Relaxed structures from a DFT study of CHF3 adsorbed on W(110), with half a layer of O in threefold hollows (2×1)

They can include metastable forms and reference structures, such as a clean host or a free molecule. Learned potentials proposed many of the starting structures, and made any amorphous part.

A slab (CF3HO8W64), relaxed in r2SCAN+rVV10 with the first 32 atoms held:
77
Lattice="10.9511 0 0 -3.6504 10.3248 0 0 0 25" pbc="T T F"
W 0.913 1.291 5
W 3.65 1.291 5
W 6.388 1.291 5
W 9.126 1.291 5
W 0 3.872 5
W 2.738 3.872 5
W 5.476 3.872 5
W 8.213 3.872 5
W -0.913 6.453 5
W 1.825 6.453 5
W 4.563 6.453 5
W 7.301 6.453 5
W -1.825 9.034 5
W 0.913 9.034 5
W 3.65 9.034 5
W 6.388 9.034 5
W 0 0 7.235
W 2.738 0 7.235
W 5.476 0 7.235
W 8.213 0 7.235
W -0.913 2.581 7.235
W 1.825 2.581 7.235
W 4.563 2.581 7.235
W 7.301 2.581 7.235
W -1.825 5.162 7.235
W 0.913 5.162 7.235
W 3.65 5.162 7.235
W 6.388 5.162 7.235
W -2.738 7.744 7.235
W 0 7.744 7.235
W 2.738 7.744 7.235
W 5.476 7.744 7.235
W 0.904 1.3 9.5
W 3.633 1.302 9.461
W 6.378 1.301 9.501
W 9.108 1.302 9.462
W -0.009 3.881 9.499
W 2.72 3.884 9.46
W 5.465 3.881 9.5
W 8.195 3.882 9.46
W -0.922 6.463 9.499
W 1.807 6.465 9.46
W 4.553 6.463 9.5
W 7.283 6.465 9.46
W -1.835 9.044 9.499
W 0.895 9.046 9.461
W 3.641 9.045 9.5
W 6.37 9.046 9.461
W 5.378 0.083 11.665
W 10.852 0.082 11.664
W 1.839 2.556 11.714
W 7.316 2.557 11.718
W 4.463 2.663 11.662
W 9.937 2.664 11.664
W 0.925 5.138 11.714
W 6.405 5.139 11.712
W 3.549 5.247 11.661
W 9.026 5.246 11.663
W 0.016 7.719 11.717
W 5.491 7.719 11.718
W 2.64 7.828 11.663
W 8.115 7.827 11.663
W -0.896 10.3 11.716
W 4.578 10.301 11.718
O 1.336 0.91 12.853
O 6.809 0.908 12.859
O 0.425 3.49 12.853
O 5.901 3.492 12.863
O -0.492 6.07 12.855
O 4.992 6.067 12.861
O -1.404 8.652 12.855
O 4.073 8.651 12.858
F 2.973 4.774 14.81
F 3.703 2.729 14.894
H 4.917 4.321 15.025
C 3.929 3.981 15.334
F 3.794 3.989 16.658

A slab (CF3HO8W64), relaxed in r2SCAN+rVV10 with the first 32 atoms held:
77
Lattice="10.9511 0 0 -3.6504 10.3248 0 0 0 25" pbc="T T F"
W 0.913 1.291 5
W 3.65 1.291 5
W 6.388 1.291 5
W 9.126 1.291 5
W 0 3.872 5
W 2.738 3.872 5
W 5.476 3.872 5
W 8.213 3.872 5
W -0.913 6.453 5
W 1.825 6.453 5
W 4.563 6.453 5
W 7.301 6.453 5
W -1.825 9.034 5
W 0.913 9.034 5
W 3.65 9.034 5
W 6.388 9.034 5
W 0 0 7.235
W 2.738 0 7.235
W 5.476 0 7.235
W 8.213 0 7.235
W -0.913 2.581 7.235
W 1.825 2.581 7.235
W 4.563 2.581 7.235
W 7.301 2.581 7.235
W -1.825 5.162 7.235
W 0.913 5.162 7.235
W 3.65 5.162 7.235
W 6.388 5.162 7.235
W -2.738 7.744 7.235
W 0 7.744 7.235
W 2.738 7.744 7.235
W 5.476 7.744 7.235
W 0.904 1.3 9.5
W 3.633 1.302 9.461
W 6.379 1.301 9.501
W 9.108 1.302 9.462
W -0.009 3.881 9.499
W 2.72 3.884 9.461
W 5.465 3.881 9.5
W 8.195 3.882 9.46
W -0.922 6.463 9.499
W 1.807 6.465 9.46
W 4.553 6.463 9.5
W 7.283 6.465 9.46
W -1.835 9.044 9.499
W 0.895 9.046 9.461
W 3.641 9.044 9.5
W 6.37 9.046 9.461
W 5.378 0.083 11.665
W 10.852 0.082 11.664
W 1.839 2.556 11.714
W 7.316 2.557 11.717
W 4.463 2.663 11.662
W 9.937 2.664 11.664
W 0.925 5.138 11.714
W 6.405 5.139 11.712
W 3.549 5.247 11.662
W 9.026 5.246 11.663
W 0.016 7.719 11.717
W 5.491 7.719 11.717
W 2.64 7.828 11.663
W 8.115 7.827 11.663
W -0.896 10.3 11.716
W 4.578 10.301 11.718
O 1.336 0.91 12.853
O 6.809 0.908 12.859
O 0.425 3.49 12.853
O 5.901 3.492 12.863
O -0.492 6.07 12.855
O 4.993 6.067 12.861
O -1.404 8.652 12.855
O 4.073 8.651 12.858
F 2.989 4.763 14.818
F 3.707 2.714 14.898
H 4.932 4.298 15.019
C 3.944 3.965 15.336
F 3.819 3.974 16.661

A slab (CF3HO8W64), relaxed in r2SCAN+rVV10 with the first 32 atoms held:
77
Lattice="10.9511 0 0 -3.6504 10.3248 0 0 0 25" pbc="T T F"
W 0.913 1.291 5
W 3.65 1.291 5
W 6.388 1.291 5
W 9.126 1.291 5
W 0 3.872 5
W 2.738 3.872 5
W 5.476 3.872 5
W 8.213 3.872 5
W -0.913 6.453 5
W 1.825 6.453 5
W 4.563 6.453 5
W 7.301 6.453 5
W -1.825 9.034 5
W 0.913 9.034 5
W 3.65 9.034 5
W 6.388 9.034 5
W 0 0 7.235
W 2.738 0 7.235
W 5.476 0 7.235
W 8.213 0 7.235
W -0.913 2.581 7.235
W 1.825 2.581 7.235
W 4.563 2.581 7.235
W 7.301 2.581 7.235
W -1.825 5.162 7.235
W 0.913 5.162 7.235
W 3.65 5.162 7.235
W 6.388 5.162 7.235
W -2.738 7.744 7.235
W 0 7.744 7.235
W 2.738 7.744 7.235
W 5.476 7.744 7.235
W 0.901 1.3 9.501
W 3.633 1.302 9.46
W 6.379 1.3 9.499
W 9.108 1.302 9.461
W -0.009 3.882 9.5
W 2.72 3.884 9.46
W 5.466 3.881 9.499
W 8.196 3.883 9.461
W -0.922 6.463 9.5
W 1.806 6.465 9.462
W 4.554 6.463 9.499
W 7.283 6.463 9.46
W -1.835 9.044 9.499
W 0.895 9.045 9.46
W 3.641 9.043 9.499
W 6.37 9.046 9.461
W 5.374 0.083 11.664
W 10.848 0.08 11.667
W 1.843 2.559 11.715
W 7.317 2.557 11.717
W 4.466 2.665 11.662
W 9.941 2.665 11.663
W 0.927 5.139 11.718
W 6.405 5.137 11.717
W 3.551 5.245 11.663
W 9.028 5.245 11.665
W 0.014 7.721 11.72
W 5.491 7.718 11.714
W 2.637 7.827 11.664
W 8.115 7.824 11.659
W -0.897 10.301 11.71
W 4.574 10.299 11.714
O 1.347 0.912 12.856
O 6.809 0.907 12.855
O 0.423 3.49 12.856
O 5.896 3.489 12.855
O -0.492 6.071 12.858
O 4.984 6.071 12.853
O -1.408 8.654 12.866
O 4.076 8.652 12.854
F 6.794 9.766 14.65
H -2.2 9.945 15.058
C -3.173 10.156 15.5
F 0.319 1.134 15.734
F -3.344 9.491 16.643

A slab (CF3HO8W64), relaxed in r2SCAN+rVV10 with the first 32 atoms held:
77
Lattice="10.9511 0 0 -3.6504 10.3248 0 0 0 25" pbc="T T F"
W 0.913 1.291 5
W 3.65 1.291 5
W 6.388 1.291 5
W 9.126 1.291 5
W 0 3.872 5
W 2.738 3.872 5
W 5.476 3.872 5
W 8.213 3.872 5
W -0.913 6.453 5
W 1.825 6.453 5
W 4.563 6.453 5
W 7.301 6.453 5
W -1.825 9.034 5
W 0.913 9.034 5
W 3.65 9.034 5
W 6.388 9.034 5
W 0 0 7.235
W 2.738 0 7.235
W 5.476 0 7.235
W 8.213 0 7.235
W -0.913 2.581 7.235
W 1.825 2.581 7.235
W 4.563 2.581 7.235
W 7.301 2.581 7.235
W -1.825 5.162 7.235
W 0.913 5.162 7.235
W 3.65 5.162 7.235
W 6.388 5.162 7.235
W -2.738 7.744 7.235
W 0 7.744 7.235
W 2.738 7.744 7.235
W 5.476 7.744 7.235
W 0.903 1.301 9.5
W 3.632 1.302 9.462
W 6.379 1.3 9.5
W 9.108 1.302 9.461
W -0.01 3.881 9.5
W 2.72 3.882 9.46
W 5.467 3.881 9.499
W 8.195 3.884 9.46
W -0.923 6.463 9.5
W 1.807 6.465 9.46
W 4.554 6.463 9.499
W 7.282 6.465 9.46
W -1.835 9.045 9.5
W 0.894 9.046 9.461
W 3.641 9.044 9.499
W 6.37 9.046 9.461
W 5.376 0.082 11.664
W 10.853 0.083 11.665
W 1.841 2.557 11.717
W 7.315 2.556 11.714
W 4.462 2.664 11.664
W 9.939 2.663 11.662
W 0.929 5.139 11.712
W 6.401 5.138 11.714
W 3.551 5.246 11.663
W 9.025 5.247 11.661
W 0.015 7.719 11.718
W 5.492 7.719 11.717
W 2.639 7.827 11.663
W 8.115 7.828 11.663
W -0.898 10.3 11.718
W 4.579 10.3 11.717
O 1.333 0.908 12.859
O 6.811 0.91 12.853
O 0.426 3.492 12.863
O 5.9 3.49 12.853
O -0.483 6.066 12.861
O 4.984 6.07 12.855
O -1.403 8.651 12.858
O 4.071 8.652 12.855
F 8.454 4.77 14.818
F 9.182 2.724 14.889
H -0.552 4.314 15.018
C 9.412 3.974 15.332
F 9.286 3.976 16.657

A slab (CF3HO8W64), relaxed in rev-vdW-DF2 with the first 32 atoms held:
77
Lattice="10.9873 0 0 -3.6624 10.3589 0 0 0 25.0825" pbc="T T F"
W 0.916 1.295 5.017
W 3.662 1.295 5.017
W 6.409 1.295 5.017
W 9.156 1.295 5.017
W 0 3.885 5.017
W 2.747 3.885 5.017
W 5.494 3.885 5.017
W 8.24 3.885 5.017
W -0.916 6.474 5.017
W 1.831 6.474 5.017
W 4.578 6.474 5.017
W 7.325 6.474 5.017
W -1.831 9.064 5.017
W 0.916 9.064 5.017
W 3.662 9.064 5.017
W 6.409 9.064 5.017
W 0 0 7.259
W 2.747 0 7.259
W 5.494 0 7.259
W 8.24 0 7.259
W -0.916 2.59 7.259
W 1.831 2.59 7.259
W 4.578 2.59 7.259
W 7.325 2.59 7.259
W -1.831 5.179 7.259
W 0.916 5.179 7.259
W 3.662 5.179 7.259
W 6.409 5.179 7.259
W -2.747 7.77 7.259
W 0 7.77 7.259
W 2.747 7.77 7.259
W 5.494 7.77 7.259
W 0.906 1.305 9.529
W 3.644 1.307 9.489
W 6.398 1.305 9.529
W 9.137 1.308 9.49
W -0.01 3.894 9.528
W 2.728 3.898 9.489
W 5.482 3.894 9.528
W 8.222 3.897 9.489
W -0.926 6.484 9.528
W 1.812 6.488 9.489
W 4.567 6.485 9.529
W 7.306 6.488 9.488
W -1.842 9.074 9.529
W 0.897 9.077 9.49
W 3.652 9.075 9.529
W 6.39 9.077 9.49
W 5.391 0.09 11.702
W 10.883 0.089 11.701
W 1.84 2.57 11.747
W 7.334 2.571 11.749
W 4.474 2.679 11.698
W 9.966 2.679 11.701
W 0.924 5.16 11.746
W 6.42 5.161 11.744
W 3.557 5.271 11.697
W 9.052 5.27 11.7
W 0.01 7.75 11.748
W 5.503 7.75 11.749
W 2.644 7.86 11.7
W 8.136 7.859 11.7
W -0.905 10.339 11.748
W 4.587 10.34 11.749
O 1.341 0.917 12.897
O 6.833 0.917 12.902
O 0.426 3.506 12.897
O 5.921 3.508 12.907
O -0.491 6.095 12.899
O 5.009 6.092 12.904
O -1.407 8.685 12.899
O 4.088 8.684 12.901
F 3.723 2.709 15.128
H 4.968 4.301 15.142
F 3.004 4.777 15.054
C 3.992 3.976 15.529
F 3.956 4.012 16.872

A slab (CF3HO8W64), relaxed in vdW-DF2 with the first 32 atoms held:
77
Lattice="11.2424 0 0 -3.7475 10.5994 0 0 0 25.665" pbc="T T F"
W 0.937 1.325 5.133
W 3.747 1.325 5.133
W 6.558 1.325 5.133
W 9.369 1.325 5.133
W 0 3.975 5.133
W 2.811 3.975 5.133
W 5.622 3.975 5.133
W 8.431 3.975 5.133
W -0.937 6.625 5.133
W 1.873 6.625 5.133
W 4.684 6.625 5.133
W 7.495 6.625 5.133
W -1.874 9.274 5.133
W 0.937 9.274 5.133
W 3.747 9.274 5.133
W 6.558 9.274 5.133
W 0 0 7.428
W 2.811 0 7.428
W 5.622 0 7.428
W 8.431 0 7.428
W -0.937 2.65 7.428
W 1.873 2.65 7.428
W 4.684 2.65 7.428
W 7.495 2.65 7.428
W -1.874 5.299 7.428
W 0.937 5.299 7.428
W 3.747 5.299 7.428
W 6.558 5.299 7.428
W -2.811 7.95 7.428
W 0 7.95 7.428
W 2.811 7.95 7.428
W 5.622 7.95 7.428
W 3.728 1.337 9.711
W 9.349 1.338 9.712
W 2.791 3.988 9.711
W 8.412 3.987 9.711
W 1.854 6.638 9.711
W 7.476 6.638 9.71
W 0.918 9.287 9.712
W 6.538 9.288 9.712
W 0.929 1.335 9.754
W 6.55 1.335 9.754
W -0.008 3.985 9.753
W 5.613 3.984 9.753
W -0.945 6.635 9.753
W 4.675 6.635 9.754
W -1.882 9.284 9.754
W 3.739 9.285 9.754
W 5.506 0.091 11.976
W 11.126 0.089 11.975
W 1.903 2.619 12.025
W 7.523 2.621 12.028
W 4.568 2.739 11.97
W 10.187 2.74 11.975
W 0.965 5.269 12.025
W 6.588 5.271 12.022
W 3.63 5.393 11.971
W 9.252 5.39 11.975
W 0.03 7.919 12.027
W 5.65 7.919 12.027
W 2.696 8.041 11.975
W 8.316 8.04 11.974
W -0.907 10.568 12.027
W 4.712 10.57 12.028
O 1.375 0.925 13.176
O 6.995 0.925 13.182
O 0.44 3.574 13.176
O 6.061 3.577 13.189
O -0.499 6.223 13.178
O 5.129 6.22 13.184
O -1.436 8.873 13.178
O 4.187 8.873 13.181
F 3.869 2.709 15.436
F 3.206 4.825 15.425
H 5.157 4.273 15.488
C 4.186 3.974 15.874
F 4.163 3.974 17.233
